Relaxed point defects in Ti2N2O (Iba2)

Each is one defect in a periodic cell, named by the atoms that it adds and removes. Nearby atoms may have rearranged, and its site needn't be the most stable one. Unless it was free, the lattice is the bulk crystal's, which may come from another functional.

Al in place of one Ti atom (AlN32O16Ti31, charge +1), loosely relaxed in r2SCAN:
80
Lattice="0 0 -9.4057 -9.4341 0 0 0 9.4439 0" pbc="T T T"
Ti -2.495 2.767 -9.404
Ti -6.96 6.679 -9.393
Ti -2.239 7.471 -9.386
Ti -0.007 4.721 -9.106
Ti -4.698 9.334 -9.146
N -3.365 1.244 -8.401
N -7.962 3.511 -8.431
N -1.471 5.948 -8.411
N -6.168 8.198 -8.434
N -8.402 0.836 -8.325
N -3.67 3.854 -8.275
N -5.758 5.58 -8.281
N -1.04 8.56 -8.275
O -1.097 3.339 -7.882
O -8.322 6.095 -7.859
O -3.587 8.11 -7.844
O -6.025 1.447 -7.545
Al -7.143 9.215 -7.173
Ti -2.414 0.123 -7.114
Ti -9.045 2.372 -7.148
Ti -7.082 4.643 -7.079
Ti -0.37 7.074 -7.068
Ti -4.279 2.458 -6.976
Ti -2.339 4.844 -7.046
Ti -5.11 7.111 -7.029
O -7.025 1.451 -6.38
N -5.724 3.526 -6.204
N -3.606 6.06 -6.177
N -0.944 1.257 -6.113
N -8.382 8.227 -6.147
N -3.631 0.924 -5.768
N -8.394 3.687 -5.778
N -0.991 5.615 -5.799
N -5.742 8.513 -5.808
O -3.194 3.492 -5.686
O -6.213 5.995 -5.691
O -1.56 8.139 -5.703
Ti -4.73 4.782 -5.071
Ti -0.224 9.233 -4.997
Ti -2.236 1.928 -4.674
Ti -6.881 2.792 -4.699
Ti -2.462 6.627 -4.654
Ti -7.19 7.541 -4.7
Ti -9.411 4.683 -4.402
Ti -4.749 9.401 -4.435
N -6.272 1.22 -3.728
N -1.472 3.471 -3.695
N -7.961 5.957 -3.723
N -3.248 8.191 -3.706
N -5.72 3.828 -3.588
N -3.694 5.594 -3.55
N -1.078 0.852 -3.528
N -8.438 8.547 -3.541
O -3.66 1.323 -3.155
O -8.319 3.375 -3.17
O -1.107 6.038 -3.189
O -5.83 8.12 -3.173
Ti -7.083 0.084 -2.374
Ti -2.348 4.605 -2.356
Ti -7.131 4.84 -2.369
Ti -2.413 9.332 -2.366
Ti -5.117 2.362 -2.323
Ti -0.411 2.362 -2.332
Ti -4.342 7.037 -2.342
Ti -9.067 7.076 -2.327
N -8.362 1.338 -1.513
N -3.626 3.364 -1.477
N -5.835 6.07 -1.484
N -1.146 8.067 -1.483
N -1.042 3.808 -1.079
N -8.415 5.614 -1.086
N -3.719 8.497 -1.074
N -5.793 0.928 -1.005
O -1.489 1.231 -0.961
O -6.189 3.49 -1.005
O -3.27 5.944 -0.985
O -8.004 8.194 -0.981
Ti -4.74 4.723 -0.358
Ti -0.014 9.438 -0.364
Ti -7.26 1.953 -0.072
